Relaxed structures: Pm-3m HoHg(100) on Fd-3m MgAl2O4(100)

5 cells of HoHg(100) on 2 of MgAl2O4(100), with [02-1] along [001]; the film is strained by −1.5% and −1.5% in the plane and +2.0% along its normal. The learned potential PET-MAD placed the film on the substrate, for up to three pairs of terminations. DFT then relaxed up to 6 Å on each side of the interface, with the rest of the substrate held and the rest of the film rigid, and the same atoms of each slab alone.

The interface (36 Al, 20 Hg, 20 Ho, 18 Mg and 72 O atoms), relaxed in r2SCAN+rVV10:
166
Lattice="5.7005 5.7005 0 -5.7005 5.7005 0 0 0 48" pbc="T T F"
O 1.285 3.203 7.278
O 1.285 8.903 7.278
O -1.613 4.568 7.827
O 4.088 4.568 7.827
Al -0.041 3.941 7.912
Al -0.041 9.642 7.912
Mg -2.949 3.095 8.449
Mg 2.751 3.095 8.449
O -0.086 1.124 9.523
O -0.086 6.825 9.523
Al -1.517 5.614 9.561
Al 4.183 5.614 9.561
O -2.915 6.973 9.628
O 2.785 6.973 9.628
O 0.094 4.374 9.653
O 0.094 10.075 9.653
O -2.986 4.439 9.898
O 2.715 4.439 9.898
Al -4.354 5.754 9.886
Al 1.347 5.754 9.886
Mg 0.008 2.702 10.692
Mg 0.008 8.403 10.692
O -1.615 5.713 11.571
O 4.086 5.713 11.571
Al -2.866 4.282 11.735
Al 2.835 4.283 11.735
O -4.141 5.779 11.69
O 1.56 5.779 11.69
Al -2.831 7.149 11.715
Al 2.87 7.149 11.715
O -1.575 2.849 11.816
O 1.573 2.844 11.838
O -1.575 8.55 11.816
O 1.573 8.545 11.838
Mg -0.061 5.698 12.738
Mg 5.639 5.698 12.738
O -2.85 4.122 13.629
O 2.85 4.122 13.629
O -2.85 7.279 13.629
O 2.85 7.279 13.629
Al -1.425 2.85 13.737
Al 1.425 2.85 13.737
Al -1.425 8.551 13.737
Al 1.425 8.551 13.737
O 0 1.578 13.846
O 0 4.122 13.846
O 0 7.279 13.846
O 0 9.823 13.846
Mg -2.85 5.7 14.745
Mg 2.85 5.7 14.745
O -1.272 2.85 15.644
O 1.272 2.85 15.644
O -1.272 8.551 15.644
O 1.272 8.551 15.644
Al 0 1.425 15.753
Al 0 4.275 15.753
Al 0 7.126 15.753
Al 0 9.976 15.753
O -4.429 5.7 15.861
O -1.272 5.701 15.861
O 1.272 5.7 15.861
O 4.429 5.7 15.861
Mg -2.85 2.85 16.76
Mg 2.85 2.85 16.76
O 0 1.272 17.66
O 0 4.429 17.66
O 0 6.972 17.66
O 0 10.129 17.66
Al -4.275 5.7 17.768
Al -1.425 5.7 17.768
Al 1.425 5.7 17.768
Al 4.275 5.7 17.768
O -2.85 4.429 17.876
O 2.85 4.429 17.876
O -2.85 6.972 17.876
O 2.85 6.972 17.876
Mg 0 2.85 18.776
Mg 0 8.551 18.776
O -4.122 5.7 19.675
O -1.578 5.7 19.675
O 1.578 5.701 19.675
O 4.122 5.7 19.675
Al -2.85 4.275 19.784
Al 2.85 4.275 19.784
Al -2.85 7.126 19.784
Al 2.85 7.126 19.784
O -1.578 2.85 19.892
O 1.578 2.85 19.892
O -1.578 8.551 19.892
O 1.578 8.551 19.892
Mg -0.008 5.671 20.794
Mg 0.005 11.33 20.778
O -2.853 4.148 21.733
O 2.855 4.101 21.689
O -2.848 7.244 21.689
O 2.851 7.311 21.683
O -0.013 1.552 21.815
Al 1.434 2.848 21.795
Al -1.399 2.901 21.786
Al -1.451 8.506 21.831
Al 1.421 8.569 21.83
O 0.059 4.109 21.916
O 0.031 7.256 21.908
O -0.063 9.789 21.969
Mg 2.784 5.707 22.701
Mg -2.771 5.729 22.932
Al -0.022 1.358 23.608
O 1.296 2.74 23.682
O -1.216 2.806 23.675
Al 0.03 7.047 23.768
O -1.348 8.432 23.777
O 1.241 8.511 23.763
O -4.558 5.639 23.902
Al -0.173 9.888 23.907
O -1.073 5.633 23.951
O 4.308 5.768 23.964
Al 0.075 4.197 24.082
O 1.469 5.785 24.176
Mg -2.755 3.109 24.773
Mg 2.576 2.779 25.199
Al 3.05 5.796 25.414
Al -4.222 5.191 25.742
O -0.086 10.033 25.754
O 0.221 3.75 25.875
O 3.402 7.454 26.093
O -4.092 6.918 26.179
Ho -0.233 1.978 27.191
Ho 0.961 4.995 27.487
Ho -1.177 9.7 27.587
Ho -2.536 6.406 27.744
Ho 2.22 8.557 27.764
Hg -1.216 4.031 29.35
Hg -4.778 5.249 29.318
Hg -0.09 7.344 29.326
Hg 2.002 2.9 29.402
Hg 3.279 6.229 29.446
Ho -0.182 1.712 31.197
Ho -1.307 9.634 31.228
Ho 1.005 5.174 31.281
Ho -2.437 6.281 31.272
Ho 2.115 8.598 31.272
Hg 2.122 2.861 33.055
Hg -1.298 4.001 33.055
Hg -4.719 5.141 33.055
Hg 3.262 6.281 33.055
Hg -0.158 7.421 33.055
Ho -0.158 1.721 34.922
Ho 0.982 5.141 34.922
Ho -2.438 6.281 34.922
Ho 2.122 8.561 34.922
Ho -1.298 9.701 34.922
Hg 2.125 2.867 36.844
Hg -1.295 4.007 36.844
Hg -4.716 5.147 36.844
Hg 3.265 6.287 36.844
Hg -0.155 7.427 36.844
Ho -0.158 1.718 38.751
Ho 0.983 5.138 38.751
Ho -2.438 6.278 38.751
Ho 2.123 8.558 38.751
Ho -1.298 9.699 38.751
Hg 2.122 2.857 40.481
Hg -1.298 3.997 40.481
Hg -4.718 5.137 40.481
Hg 3.263 6.277 40.481
Hg -0.158 7.417 40.481

The strained slab of Pm-3m HoHg(100) alone (20 Hg and 20 Ho atoms), relaxed in r2SCAN+rVV10:
40
Lattice="5.7005 5.7005 0 -5.7005 5.7005 0 0 0 26.88" pbc="T T F"
Ho -0.162 1.784 7.217
Ho 0.981 5.206 7.216
Ho -2.441 6.348 7.218
Ho 2.118 8.629 7.218
Ho -1.299 9.766 7.221
Hg 2.117 2.926 8.792
Hg -1.3 4.066 8.79
Hg -4.719 5.208 8.796
Hg 3.258 6.348 8.793
Hg -0.16 7.484 8.794
Ho -0.161 1.786 10.76
Ho 0.979 5.205 10.76
Ho -2.441 6.346 10.759
Ho 2.12 8.626 10.759
Ho -1.301 9.766 10.759
Hg 2.119 2.926 12.559
Hg -1.301 4.066 12.559
Hg -4.721 5.206 12.559
Hg 3.259 6.346 12.559
Hg -0.161 7.486 12.559
Ho -0.161 1.786 14.426
Ho 0.979 5.206 14.426
Ho -2.441 6.346 14.426
Ho 2.119 8.626 14.426
Ho -1.301 9.766 14.426
Hg 2.122 2.932 16.348
Hg -1.298 4.072 16.348
Hg -4.718 5.212 16.348
Hg 3.262 6.352 16.348
Hg -0.158 7.492 16.348
Ho -0.16 1.783 18.255
Ho 0.98 5.203 18.255
Ho -2.44 6.343 18.255
Ho 2.12 8.623 18.255
Ho -1.3 9.763 18.255
Hg 2.12 2.921 19.985
Hg -1.301 4.061 19.985
Hg -4.721 5.202 19.985
Hg 3.26 6.342 19.985
Hg -0.16 7.482 19.985
